Relaxed structures from a DFT study of these cases:
- dicarbonyl(cyclopentadienyl)(ethyl)ruthenium adsorbed on a full inhibitor layer of acetylacetone (enol) (bound by Hacac → C5H7O2* + ½ H2; 2.5 per nm²) on bare Ru(0001)
- the reaction RuCpEt(CO)2 → C9H9O2Ru* + H* (by C-H scission; RuCpEt(CO)2 = dicarbonyl(cyclopentadienyl)(ethyl)ruthenium) at a full inhibitor layer of acetylacetone (enol) (bound by Hacac → C5H7O2* + ½ H2; 2.5 per nm²) on bare Ru(0001)
- the reaction RuCpEt(CO)2 → Ru(C5H5)Et(CO)* + CO* (RuCpEt(CO)2 = dicarbonyl(cyclopentadienyl)(ethyl)ruthenium) at a full inhibitor layer of acetylacetone (enol) (bound by Hacac → C5H7O2* + ½ H2; 2.5 per nm²) on bare Ru(0001)
- the reaction [C5H6O2]H* + RuCpEt(CO)2 → [C5H6O2]Ru(C5H5)(CO)2* + C2H6 (RuCpEt(CO)2 = dicarbonyl(cyclopentadienyl)(ethyl)ruthenium) at a full inhibitor layer of acetylacetone (enol) (bound by Hacac → C5H7O2* + ½ H2; 2.5 per nm²) on bare Ru(0001)
- dicarbonyl(cyclopentadienyl)(ethyl)ruthenium adsorbed on a full inhibitor layer of acetylacetone (enol) (bound by Hacac → C5H7O2* + ½ H2; 2.5 per nm²), less one molecule per cell, on bare Ru(0001)
- the reaction RuCpEt(CO)2 → C9H9O2Ru* + H* (by C-H scission; RuCpEt(CO)2 = dicarbonyl(cyclopentadienyl)(ethyl)ruthenium) at a full inhibitor layer of acetylacetone (enol) (bound by Hacac → C5H7O2* + ½ H2; 2.5 per nm²), less one molecule per cell, on bare Ru(0001)
- the reaction RuCpEt(CO)2 → Ru(C5H5)Et(CO)* + CO* (RuCpEt(CO)2 = dicarbonyl(cyclopentadienyl)(ethyl)ruthenium) at a full inhibitor layer of acetylacetone (enol) (bound by Hacac → C5H7O2* + ½ H2; 2.5 per nm²), less one molecule per cell, on bare Ru(0001)
- the reaction [C5H7O2]* + RuCpEt(CO)2 → [C5H7O2]Ru(C5H5)Et(CO)* + CO (RuCpEt(CO)2 = dicarbonyl(cyclopentadienyl)(ethyl)ruthenium) at a full inhibitor layer of acetylacetone (enol) (bound by Hacac → C5H7O2* + ½ H2; 2.5 per nm²), less one molecule per cell, on bare Ru(0001)

They can include metastable forms and reference structures, such as a clean host or a free molecule. Learned potentials proposed many of the starting structures, and made any amorphous part.

A slab (C20H28O8Ru100), relaxed in r2SCAN+rVV10 with the first 50 atoms held:
156
Lattice="13.485 0 0 -6.7425 11.6784 0 0 0 27.5" pbc="T T F"
Ru 0 1.557 6
Ru 2.697 1.557 6
Ru 5.394 1.557 6
Ru 8.091 1.557 6
Ru 10.788 1.557 6
Ru -1.349 3.893 6
Ru 1.348 3.893 6
Ru 4.045 3.893 6
Ru 6.742 3.893 6
Ru 9.439 3.893 6
Ru -2.697 6.229 6
Ru 0 6.229 6
Ru 2.697 6.229 6
Ru 5.394 6.229 6
Ru 8.091 6.229 6
Ru -4.046 8.564 6
Ru -1.349 8.564 6
Ru 1.348 8.564 6
Ru 4.045 8.564 6
Ru 6.742 8.564 6
Ru -5.394 10.9 6
Ru -2.697 10.9 6
Ru 0 10.9 6
Ru 2.697 10.9 6
Ru 5.394 10.9 6
Ru 1.348 0.779 8.126
Ru 4.045 0.779 8.126
Ru 6.742 0.779 8.126
Ru 9.439 0.779 8.126
Ru 12.136 0.779 8.126
Ru 0 3.114 8.126
Ru 2.697 3.114 8.126
Ru 5.394 3.114 8.126
Ru 8.091 3.114 8.126
Ru 10.788 3.114 8.126
Ru -1.349 5.45 8.126
Ru 1.348 5.45 8.126
Ru 4.045 5.45 8.126
Ru 6.742 5.45 8.126
Ru 9.439 5.45 8.126
Ru -2.697 7.786 8.126
Ru 0 7.786 8.126
Ru 2.697 7.786 8.126
Ru 5.394 7.786 8.126
Ru 8.091 7.786 8.126
Ru -4.046 10.121 8.126
Ru -1.349 10.121 8.126
Ru 1.348 10.121 8.126
Ru 4.045 10.121 8.126
Ru 6.742 10.121 8.126
Ru 10.791 1.546 10.25
Ru 1.349 3.894 10.245
Ru 4.048 3.887 10.231
Ru -2.7 6.229 10.242
Ru 2.689 6.239 10.239
Ru 5.411 6.24 10.25
Ru -1.342 8.567 10.243
Ru 4.047 8.56 10.247
Ru -5.397 10.9 10.247
Ru 0.013 10.908 10.248
Ru 2.707 10.9 10.225
Ru 5.381 10.911 10.25
Ru -0.002 1.553 10.251
Ru 2.695 1.555 10.252
Ru 5.392 1.561 10.259
Ru 8.097 1.552 10.262
Ru -1.339 3.896 10.257
Ru 6.748 3.898 10.276
Ru 9.438 3.901 10.256
Ru 0.004 6.224 10.257
Ru 8.091 6.239 10.259
Ru -4.051 8.556 10.262
Ru 1.359 8.568 10.257
Ru 6.746 8.561 10.255
Ru -2.706 10.912 10.262
Ru 1.333 0.774 12.318
Ru 4.016 0.81 12.344
Ru 6.707 0.767 12.299
Ru 12.142 0.756 12.277
Ru 0.004 3.134 12.295
Ru 2.666 3.143 12.274
Ru 8.104 3.099 12.309
Ru 10.83 3.099 12.272
Ru 5.354 3.16 12.324
Ru -1.298 5.446 12.287
Ru 6.751 5.447 12.349
Ru 9.509 5.431 12.324
Ru 1.343 5.462 12.296
Ru 4.045 5.454 12.303
Ru -2.628 7.782 12.291
Ru 0.035 7.756 12.279
Ru 2.711 7.772 12.294
Ru 5.354 7.801 12.289
Ru -4.039 10.113 12.295
Ru -1.345 10.125 12.26
Ru 1.328 10.079 12.338
Ru 4.062 10.088 12.286
Ru 6.684 10.123 12.285
Ru 9.501 0.799 12.448
Ru 8.058 7.825 12.432
C 4.546 4.223 14.122
H 4.147 5.326 14.14
O 6.812 0.579 14.391
C 9.412 1.715 14.433
C -3.777 6.924 14.448
O -2.732 7.754 14.408
C 8.175 8.903 14.447
C 1.103 11.419 14.446
O 1.415 0.758 14.455
O 8.311 2.607 14.481
H 11.086 3.134 14.512
O 6.682 5.14 14.527
C 9.961 5.519 14.453
H -3.401 9.059 14.54
O -4.182 9.735 14.456
C 0.892 10.009 14.495
H 6.63 10.449 14.537
C 9.171 0.314 14.554
C 3.798 0.808 14.557
H 7.511 1.997 14.58
H 3.773 3.634 14.605
C 8.389 7.505 14.565
H -2.498 5.284 14.74
H -2.867 11.408 14.669
H 0.352 1.809 14.805
H -0.119 9.703 14.767
C 2.504 1.303 14.929
C 5.77 4.289 14.879
H 9.225 4.858 14.889
H 1.675 9.408 14.948
H 4.632 1.317 15.025
H 7.584 6.902 14.955
H 3.213 11.366 14.966
C 10.619 2.311 15.079
C 6.989 9.558 15.083
H 11.386 1.55 15.207
O 0.071 2.71 15.191
H 6.164 8.853 15.174
H 0.815 5.205 15.678
C 2.327 2.439 15.785
C 1.149 3.141 15.827
H 7.663 5.064 15.924
H 10.347 2.733 16.055
C 5.93 3.516 16.075
H 7.285 9.93 16.072
H 3.167 2.828 16.341
H 5.196 2.76 16.304
C 0.984 4.464 16.472
O 7.862 4.655 16.804
C 6.939 3.712 16.971
H 1.865 4.748 17.043
H 0.101 4.475 17.114
H 8.078 2.403 18.178
C 7.115 2.919 18.212
H 6.322 2.184 18.329
H 7.137 3.579 19.082

A slab (C29H38O10Ru101), relaxed in r2SCAN+rVV10 with the first 50 atoms held:
178
Lattice="13.485 0 0 -6.7425 11.6784 0 0 0 27.5" pbc="T T F"
Ru 0 1.557 6
Ru 2.697 1.557 6
Ru 5.394 1.557 6
Ru 8.091 1.557 6
Ru 10.788 1.557 6
Ru -1.349 3.893 6
Ru 1.348 3.893 6
Ru 4.045 3.893 6
Ru 6.742 3.893 6
Ru 9.439 3.893 6
Ru -2.697 6.229 6
Ru 0 6.229 6
Ru 2.697 6.229 6
Ru 5.394 6.229 6
Ru 8.091 6.229 6
Ru -4.046 8.564 6
Ru -1.349 8.564 6
Ru 1.348 8.564 6
Ru 4.045 8.564 6
Ru 6.742 8.564 6
Ru -5.394 10.9 6
Ru -2.697 10.9 6
Ru 0 10.9 6
Ru 2.697 10.9 6
Ru 5.394 10.9 6
Ru 1.348 0.779 8.126
Ru 4.045 0.779 8.126
Ru 6.742 0.779 8.126
Ru 9.439 0.779 8.126
Ru 12.136 0.779 8.126
Ru 0 3.114 8.126
Ru 2.697 3.114 8.126
Ru 5.394 3.114 8.126
Ru 8.091 3.114 8.126
Ru 10.788 3.114 8.126
Ru -1.349 5.45 8.126
Ru 1.348 5.45 8.126
Ru 4.045 5.45 8.126
Ru 6.742 5.45 8.126
Ru 9.439 5.45 8.126
Ru -2.697 7.786 8.126
Ru 0 7.786 8.126
Ru 2.697 7.786 8.126
Ru 5.394 7.786 8.126
Ru 8.091 7.786 8.126
Ru -4.046 10.121 8.126
Ru -1.349 10.121 8.126
Ru 1.348 10.121 8.126
Ru 4.045 10.121 8.126
Ru 6.742 10.121 8.126
Ru 0.002 1.552 10.249
Ru 5.395 1.56 10.249
Ru 1.354 3.894 10.235
Ru 4.042 3.891 10.245
Ru 6.745 3.89 10.245
Ru 9.443 3.896 10.246
Ru 2.708 6.222 10.24
Ru 5.394 6.22 10.238
Ru -4.051 8.549 10.248
Ru 1.348 8.573 10.245
Ru -2.698 10.902 10.221
Ru 0.01 10.912 10.246
Ru 2.706 10.906 10.232
Ru 5.384 10.903 10.232
Ru 8.099 1.55 10.26
Ru 2.691 1.554 10.255
Ru 10.782 1.559 10.254
Ru -1.346 3.9 10.253
Ru -2.693 6.228 10.265
Ru 0.005 6.22 10.258
Ru 8.103 6.219 10.269
Ru -1.352 8.564 10.258
Ru 4.05 8.558 10.262
Ru 6.738 8.584 10.286
Ru -5.415 10.899 10.26
Ru 1.347 0.792 12.342
Ru 4.033 0.778 12.332
Ru 6.715 0.78 12.304
Ru 12.159 0.816 12.298
Ru -0.002 3.105 12.274
Ru 2.703 3.108 12.268
Ru 5.379 3.096 12.263
Ru 8.086 3.119 12.311
Ru 10.841 3.115 12.284
Ru -1.334 5.425 12.288
Ru 6.749 5.427 12.265
Ru -2.689 7.79 12.331
Ru -0.018 7.788 12.261
Ru 2.679 7.811 12.295
Ru 5.397 7.756 12.319
Ru 8.07 7.772 12.281
Ru -4.019 10.132 12.263
Ru -1.355 10.129 12.262
Ru 1.329 10.099 12.321
Ru 4.041 10.104 12.3
Ru 9.487 0.821 12.445
Ru 4.089 5.367 12.431
Ru 1.303 5.458 12.351
Ru 9.454 5.466 12.361
Ru 6.767 10.067 12.44
H 5.345 10.952 13.262
C -2.991 11.231 14.135
H -3.651 10.322 14.211
O 6.839 0.653 14.422
O 1.754 0.824 14.437
C 9.413 1.847 14.444
C 4.817 5.777 14.429
C 2.341 6.254 14.432
O 2.617 7.562 14.397
O 8.275 2.693 14.494
C 3.461 5.341 14.508
C 1 5.798 14.509
C 9.174 5.985 14.472
H 8.351 6.717 14.501
O 5.084 7.171 14.517
O -2.797 7.807 14.508
C 0.986 10.11 14.487
C 1.157 11.523 14.462
C 9.211 0.443 14.569
H 7.501 2.032 14.573
H 10.9 3.432 14.62
H 6.865 5.059 14.618
H 4.149 7.572 14.565
C 7.12 9.587 14.557
H -2.044 11.015 14.635
C 3.049 0.708 14.657
H 0.278 6.575 14.738
H 7.006 8.513 14.73
H 0 9.773 14.797
H -5.336 9.855 14.784
H 3.265 4.34 14.873
H 1.794 9.519 14.906
H 5.607 3.892 15.031
H 0.814 4.836 14.975
H 8.909 5.082 15.021
C -3.114 6.624 14.953
H 3.27 11.517 14.98
H 11.444 1.823 15.136
C 10.587 2.495 15.112
C 5.878 4.95 15.085
H 6.269 11.444 15.207
H 5.135 10.085 15.269
H 1.374 2.036 15.434
C 6.179 10.379 15.42
H -1.638 8.201 15.495
C 3.667 1.588 15.608
H 4.72 1.446 15.818
C -2.297 6.034 15.964
H 10.303 2.754 16.14
H 5.981 5.237 16.14
O 1.636 2.677 16.159
O -1.001 7.98 16.248
C 2.946 2.479 16.347
H -2.532 5.041 16.316
C -1.29 6.731 16.581
H 4.296 8.228 16.68
H 6.786 7.207 16.844
H 3.326 4.361 17.271
C -5.207 10.521 17.334
O -4.075 10.729 17.25
C 3.514 3.298 17.45
H 0.611 6.291 17.371
C 4.98 8.35 17.504
H 4.585 3.135 17.553
C 6.297 7.815 17.588
Ru 6.499 10.089 17.561
C -0.436 6.179 17.661
C 12.808 0.197 17.753
H -0.648 5.128 17.843
O 12.521 1.308 17.877
H 3.019 3.039 18.389
H -0.578 6.75 18.583
C 4.732 9.101 18.678
C 6.848 8.229 18.84
H 3.822 9.634 18.905
H 7.835 7.989 19.203
C 5.885 9.014 19.519
H 6.002 9.472 20.488

A slab (C29H38O10Ru101), relaxed in r2SCAN+rVV10 with the first 50 atoms held:
178
Lattice="13.485 0 0 -6.7425 11.6784 0 0 0 27.5" pbc="T T F"
Ru 0 1.557 6
Ru 2.697 1.557 6
Ru 5.394 1.557 6
Ru 8.091 1.557 6
Ru 10.788 1.557 6
Ru -1.349 3.893 6
Ru 1.348 3.893 6
Ru 4.045 3.893 6
Ru 6.742 3.893 6
Ru 9.439 3.893 6
Ru -2.697 6.229 6
Ru 0 6.229 6
Ru 2.697 6.229 6
Ru 5.394 6.229 6
Ru 8.091 6.229 6
Ru -4.046 8.564 6
Ru -1.349 8.564 6
Ru 1.348 8.564 6
Ru 4.045 8.564 6
Ru 6.742 8.564 6
Ru -5.394 10.9 6
Ru -2.697 10.9 6
Ru 0 10.9 6
Ru 2.697 10.9 6
Ru 5.394 10.9 6
Ru 1.348 0.779 8.126
Ru 4.045 0.779 8.126
Ru 6.742 0.779 8.126
Ru 9.439 0.779 8.126
Ru 12.136 0.779 8.126
Ru 0 3.114 8.126
Ru 2.697 3.114 8.126
Ru 5.394 3.114 8.126
Ru 8.091 3.114 8.126
Ru 10.788 3.114 8.126
Ru -1.349 5.45 8.126
Ru 1.348 5.45 8.126
Ru 4.045 5.45 8.126
Ru 6.742 5.45 8.126
Ru 9.439 5.45 8.126
Ru -2.697 7.786 8.126
Ru 0 7.786 8.126
Ru 2.697 7.786 8.126
Ru 5.394 7.786 8.126
Ru 8.091 7.786 8.126
Ru -4.046 10.121 8.126
Ru -1.349 10.121 8.126
Ru 1.348 10.121 8.126
Ru 4.045 10.121 8.126
Ru 6.742 10.121 8.126
Ru 0.002 1.548 10.248
Ru 2.688 1.552 10.242
Ru 5.397 1.559 10.235
Ru 1.362 3.895 10.245
Ru 9.446 3.891 10.249
Ru 2.71 6.219 10.246
Ru 5.399 6.222 10.241
Ru 1.348 8.571 10.244
Ru -2.697 10.876 10.246
Ru 0.008 10.904 10.238
Ru 2.709 10.902 10.225
Ru 5.374 10.901 10.22
Ru 8.102 1.552 10.26
Ru 10.785 1.552 10.253
Ru -1.342 3.893 10.253
Ru 4.038 3.904 10.254
Ru 6.749 3.895 10.258
Ru -2.704 6.232 10.26
Ru 0.008 6.214 10.261
Ru 8.099 6.224 10.269
Ru -4.039 8.551 10.253
Ru -1.352 8.563 10.261
Ru 4.048 8.563 10.26
Ru 6.738 8.576 10.266
Ru -5.403 10.905 10.262
Ru 1.327 0.811 12.334
Ru 4.047 0.778 12.272
Ru 6.703 0.785 12.279
Ru 12.152 0.776 12.301
Ru -0.011 3.106 12.271
Ru 2.743 3.056 12.324
Ru 5.404 3.118 12.256
Ru 8.101 3.117 12.318
Ru 10.853 3.093 12.28
Ru -1.336 5.424 12.275
Ru 6.756 5.432 12.281
Ru 9.475 5.43 12.337
Ru -2.668 7.776 12.341
Ru -0.007 7.776 12.256
Ru 2.682 7.821 12.291
Ru 5.391 7.774 12.312
Ru 8.064 7.803 12.296
Ru -4.057 10.105 12.298
Ru -1.355 10.129 12.278
Ru 1.302 10.104 12.306
Ru 4.073 10.123 12.305
Ru 1.313 5.464 12.357
Ru 6.796 10.082 12.38
Ru 9.476 0.813 12.455
Ru 4.102 5.405 12.457
H 5.371 10.922 13.371
H 4.038 0.783 14.133
C 7.962 9.436 14.104
C 3.694 1.897 14.158
H -4.448 9.822 14.203
H 8.759 6.226 14.295
H 8.089 8.317 14.27
O 6.736 0.707 14.383
O 1.458 1.151 14.436
C 4.868 5.928 14.441
O 2.616 7.655 14.401
C 0.694 10.11 14.414
C 0.993 11.505 14.427
C 9.372 1.735 14.46
O 8.287 2.654 14.502
C 3.525 5.463 14.544
C 9.662 5.622 14.515
C 1.045 5.853 14.52
C 2.379 6.344 14.452
O 5.1 7.333 14.505
O -2.539 7.606 14.477
C 9.081 0.341 14.554
H 7.477 2.041 14.57
H 6.954 5.34 14.65
H 4.157 7.715 14.57
H -0.356 9.913 14.648
H 4.486 2.428 14.693
H 11.021 3.157 14.68
H 0.296 6.597 14.785
C 2.437 1.903 14.855
H 1.388 9.423 14.89
H 3.346 4.479 14.952
H 0.892 4.877 14.967
H 3.093 11.356 14.963
H 5.783 4.094 15.073
H 9.427 4.738 15.099
C 5.972 5.167 15.113
C -2.838 6.486 15.072
H 11.346 1.503 15.199
C 10.578 2.272 15.159
H 7.073 11.058 15.181
H 0.204 1.847 15.275
H 6.205 9.523 15.34
C 7.191 9.987 15.288
H -1.581 8.303 15.538
O -0.091 2.437 16.023
C 2.254 2.662 16.054
H 10.309 2.561 16.184
H 6.059 5.471 16.163
O -2.859 10.818 16.235
C -2.216 6.21 16.335
H 8.412 6.742 16.444
O -1.095 8.284 16.418
H 3.12 3.087 16.542
C 1.019 2.91 16.577
C -3.839 10.346 16.618
H 5.894 7.656 16.728
H -2.461 5.284 16.838
C -1.407 7.118 16.964
C 8.037 7.338 17.261
Ru -5.422 9.632 17.267
H 0.17 4.628 17.431
C 6.698 7.79 17.435
C 0.768 3.773 17.754
C -5.933 11.298 17.864
H 1.697 4.13 18.194
C -0.826 6.936 18.32
H 0.266 6.947 18.26
O 0.48 0.598 18.38
C 8.788 7.774 18.396
H 0.191 3.225 18.501
H -3.648 7.586 18.56
C 6.626 8.504 18.654
H -1.153 6.008 18.782
H -1.112 7.781 18.951
H 5.745 8.978 19.058
C 7.922 8.485 19.261
H 8.19 8.939 20.202

A slab (C20H28O8Ru100), relaxed in r2SCAN+rVV10 with the first 50 atoms held:
156
Lattice="13.485 0 0 -6.7425 11.6784 0 0 0 27.5" pbc="T T F"
Ru 0 1.557 6
Ru 2.697 1.557 6
Ru 5.394 1.557 6
Ru 8.091 1.557 6
Ru 10.788 1.557 6
Ru -1.349 3.893 6
Ru 1.348 3.893 6
Ru 4.045 3.893 6
Ru 6.742 3.893 6
Ru 9.439 3.893 6
Ru -2.697 6.229 6
Ru 0 6.229 6
Ru 2.697 6.229 6
Ru 5.394 6.229 6
Ru 8.091 6.229 6
Ru -4.046 8.564 6
Ru -1.349 8.564 6
Ru 1.348 8.564 6
Ru 4.045 8.564 6
Ru 6.742 8.564 6
Ru -5.394 10.9 6
Ru -2.697 10.9 6
Ru 0 10.9 6
Ru 2.697 10.9 6
Ru 5.394 10.9 6
Ru 1.348 0.779 8.126
Ru 4.045 0.779 8.126
Ru 6.742 0.779 8.126
Ru 9.439 0.779 8.126
Ru 12.136 0.779 8.126
Ru 0 3.114 8.126
Ru 2.697 3.114 8.126
Ru 5.394 3.114 8.126
Ru 8.091 3.114 8.126
Ru 10.788 3.114 8.126
Ru -1.349 5.45 8.126
Ru 1.348 5.45 8.126
Ru 4.045 5.45 8.126
Ru 6.742 5.45 8.126
Ru 9.439 5.45 8.126
Ru -2.697 7.786 8.126
Ru 0 7.786 8.126
Ru 2.697 7.786 8.126
Ru 5.394 7.786 8.126
Ru 8.091 7.786 8.126
Ru -4.046 10.121 8.126
Ru -1.349 10.121 8.126
Ru 1.348 10.121 8.126
Ru 4.045 10.121 8.126
Ru 6.742 10.121 8.126
Ru 2.682 1.558 10.242
Ru 5.395 1.56 10.241
Ru 1.354 3.894 10.244
Ru 9.443 3.892 10.247
Ru 5.393 6.228 10.242
Ru -2.703 10.885 10.235
Ru 0.008 10.91 10.239
Ru 2.709 10.909 10.235
Ru 5.382 10.9 10.241
Ru -0.001 1.552 10.255
Ru 8.1 1.552 10.261
Ru 10.785 1.554 10.255
Ru -1.347 3.896 10.258
Ru 4.029 3.9 10.258
Ru 6.743 3.893 10.251
Ru -2.703 6.233 10.256
Ru 0.005 6.221 10.258
Ru 2.711 6.222 10.252
Ru 8.101 6.22 10.257
Ru -4.051 8.558 10.255
Ru -1.352 8.57 10.259
Ru 1.348 8.576 10.252
Ru 4.046 8.56 10.272
Ru 6.743 8.566 10.264
Ru -5.395 10.897 10.253
Ru 1.314 0.741 12.326
Ru 4.028 0.776 12.287
Ru 6.699 0.783 12.291
Ru 12.147 0.759 12.289
Ru 2.72 3.038 12.345
Ru -0.012 3.108 12.279
Ru 5.406 3.123 12.251
Ru 8.087 3.122 12.311
Ru 10.845 3.113 12.289
Ru -1.341 5.423 12.276
Ru 6.753 5.443 12.281
Ru 9.458 5.468 12.349
Ru -2.69 7.806 12.338
Ru -0.013 7.787 12.259
Ru 2.67 7.813 12.302
Ru 5.411 7.803 12.325
Ru 8.077 7.808 12.284
Ru -4.059 10.092 12.284
Ru -1.378 10.134 12.27
Ru 1.303 10.111 12.319
Ru 4.085 10.138 12.292
Ru 6.721 10.117 12.288
Ru 1.307 5.455 12.352
Ru 9.493 0.817 12.468
Ru 4.085 5.401 12.455
H 4.015 0.902 14.154
C 3.513 1.951 14.189
O 6.782 0.7 14.401
O 1.467 0.795 14.435
C 4.882 5.952 14.435
O 2.581 7.61 14.4
C 9.371 1.84 14.457
O 8.242 2.7 14.484
H 6.96 5.257 14.452
C 1.07 5.756 14.53
C 9.347 5.931 14.486
C 2.385 6.295 14.461
H 8.559 6.709 14.469
O 5.094 7.351 14.502
O -2.505 7.638 14.465
C 0.849 10.137 14.461
C 1.08 11.543 14.451
C 9.146 0.436 14.583
H 7.459 2.044 14.557
H 10.855 3.421 14.643
C 3.556 5.45 14.557
H 4.16 7.726 14.587
H -0.175 9.876 14.729
H 4.216 2.569 14.752
H 0.298 6.47 14.801
C 2.258 1.731 14.873
H 1.599 9.498 14.916
H 3.412 4.46 14.967
H 0.958 4.768 14.97
C 6.03 5.209 15.045
C -2.966 6.568 15.033
H 3.183 11.497 15.017
C 10.536 2.488 15.136
H 9.013 5.072 15.068
H 11.389 1.816 15.186
H 5.791 4.152 15.167
H 0.301 0.797 15.483
H -1.421 8.124 15.498
H 6.28 5.648 16.018
C 1.874 2.426 16.059
H 10.234 2.762 16.157
C -2.329 6.116 16.229
O -0.116 1.178 16.318
O -0.893 7.982 16.344
H 2.53 3.179 16.473
C 0.713 2.129 16.722
H -2.695 5.216 16.704
C -1.337 6.838 16.84
H -0.726 3.259 17.776
H 0.393 6.236 17.887
C 0.261 2.824 17.954
C -0.661 6.439 18.099
H 0.954 3.608 18.25
H -1.117 5.557 18.54
H 0.153 2.105 18.77
H -0.691 7.264 18.813

A slab (C29H38O10Ru101), relaxed in r2SCAN+rVV10 with the first 50 atoms held:
178
Lattice="13.485 0 0 -6.7425 11.6784 0 0 0 27.5" pbc="T T F"
Ru 0 1.557 6
Ru 2.697 1.557 6
Ru 5.394 1.557 6
Ru 8.091 1.557 6
Ru 10.788 1.557 6
Ru -1.349 3.893 6
Ru 1.348 3.893 6
Ru 4.045 3.893 6
Ru 6.742 3.893 6
Ru 9.439 3.893 6
Ru -2.697 6.229 6
Ru 0 6.229 6
Ru 2.697 6.229 6
Ru 5.394 6.229 6
Ru 8.091 6.229 6
Ru -4.046 8.564 6
Ru -1.349 8.564 6
Ru 1.348 8.564 6
Ru 4.045 8.564 6
Ru 6.742 8.564 6
Ru -5.394 10.9 6
Ru -2.697 10.9 6
Ru 0 10.9 6
Ru 2.697 10.9 6
Ru 5.394 10.9 6
Ru 1.348 0.779 8.126
Ru 4.045 0.779 8.126
Ru 6.742 0.779 8.126
Ru 9.439 0.779 8.126
Ru 12.136 0.779 8.126
Ru 0 3.114 8.126
Ru 2.697 3.114 8.126
Ru 5.394 3.114 8.126
Ru 8.091 3.114 8.126
Ru 10.788 3.114 8.126
Ru -1.349 5.45 8.126
Ru 1.348 5.45 8.126
Ru 4.045 5.45 8.126
Ru 6.742 5.45 8.126
Ru 9.439 5.45 8.126
Ru -2.697 7.786 8.126
Ru 0 7.786 8.126
Ru 2.697 7.786 8.126
Ru 5.394 7.786 8.126
Ru 8.091 7.786 8.126
Ru -4.046 10.121 8.126
Ru -1.349 10.121 8.126
Ru 1.348 10.121 8.126
Ru 4.045 10.121 8.126
Ru 6.742 10.121 8.126
Ru -1.343 3.894 10.247
Ru 1.353 3.894 10.242
Ru 2.707 6.228 10.24
Ru 5.396 6.229 10.231
Ru 8.094 6.233 10.247
Ru 0.01 10.907 10.245
Ru 2.709 10.9 10.225
Ru 0 1.548 10.253
Ru 2.692 1.55 10.266
Ru 8.098 1.548 10.26
Ru 10.788 1.547 10.253
Ru 5.393 1.556 10.263
Ru 4.039 3.904 10.257
Ru 6.755 3.899 10.255
Ru 9.438 3.894 10.254
Ru -2.708 6.226 10.254
Ru 0.005 6.224 10.254
Ru -4.049 8.553 10.253
Ru -1.354 8.567 10.253
Ru 1.361 8.564 10.257
Ru 4.036 8.554 10.264
Ru 6.739 8.561 10.265
Ru -5.399 10.902 10.255
Ru -2.704 10.908 10.259
Ru 5.379 10.905 10.25
Ru 1.334 0.791 12.334
Ru 4.03 0.808 12.335
Ru 6.711 0.754 12.298
Ru 12.14 0.766 12.283
Ru -0.012 3.098 12.27
Ru 2.687 3.122 12.274
Ru 5.406 3.119 12.277
Ru 8.098 3.11 12.314
Ru 10.839 3.103 12.273
Ru -1.33 5.431 12.271
Ru 9.467 5.416 12.349
Ru 6.741 5.453 12.268
Ru -2.662 7.769 12.308
Ru -0.018 7.794 12.257
Ru 2.7 7.779 12.347
Ru 5.365 7.771 12.29
Ru -4.039 10.101 12.288
Ru -1.354 10.115 12.262
Ru 1.32 10.086 12.33
Ru 4.054 10.108 12.283
Ru 6.682 10.127 12.303
Ru 9.499 0.804 12.448
Ru 1.283 5.449 12.361
Ru 4.123 5.399 12.418
Ru 8.044 7.796 12.392
H 5.113 3.115 14.308
H 6.536 10.52 14.281
O 6.818 0.587 14.399
C 9.407 1.734 14.438
C 3.258 5.078 14.392
C 2.208 6.097 14.401
O 2.522 7.384 14.371
O -2.86 7.689 14.433
C 8.091 8.931 14.392
H -2.863 11.426 14.42
C 1.115 11.429 14.448
C 9.18 0.328 14.549
C 3.833 0.838 14.538
O 1.46 0.901 14.46
O 8.286 2.603 14.498
H 11.038 3.192 14.548
C 9.711 5.49 14.525
C 0.849 5.679 14.538
C -3.942 6.903 14.462
C 8.238 7.523 14.537
O -4.238 9.718 14.457
C 0.904 10.023 14.489
H 7.504 1.956 14.571
H 2.887 4.059 14.574
C 4.674 5.261 14.609
H -3.482 9.013 14.557
H 0.134 6.456 14.805
H -0.105 9.716 14.769
C 5.427 3.986 14.93
H 6.504 4.131 14.861
H -2.788 5.194 14.87
H 7.395 6.941 14.899
H 1.693 9.398 14.896
C 6.893 9.653 14.904
H 0.643 4.7 14.962
H 8.896 4.914 14.955
H 3.227 11.383 14.951
C 2.564 1.214 15.071
H 4.686 1.184 15.112
C 10.606 2.337 15.095
O 5.218 6.386 15.116
H 6.055 8.971 15.055
H 11.393 1.593 15.182
H 0.371 1.621 15.304
H 7.161 10.155 15.84
H 5.192 3.641 15.949
O 0.092 2.13 16.135
H 10.335 2.709 16.091
C 2.437 1.936 16.307
H 2.671 7.587 16.519
H 12.026 0.002 16.56
H 4.356 10.182 16.615
C 1.224 2.336 16.798
H 3.328 2.124 16.891
H 2.763 4.933 16.954
C 4.754 10.997 17.226
H 9.646 0.453 17.316
Ru 5.335 6.43 17.265
C 6.633 5.115 17.414
C 3.127 7.105 17.373
C 6.717 7.673 17.393
O 7.437 4.32 17.633
C 3.203 5.689 17.584
O 7.542 8.418 17.692
H 0.565 4 17.945
H 5.503 10.568 17.898
C 10.398 0.043 17.993
C 1.023 3.02 18.102
C 3.837 7.736 18.414
H 3.981 8.799 18.525
H 10.805 0.872 18.574
H 1.959 3.141 18.641
H 0.328 2.437 18.712
H 3.137 11.056 18.688
C 3.956 5.466 18.766
H 4.2 4.504 19.192
C 4.376 6.728 19.277
H 4.953 6.895 20.173
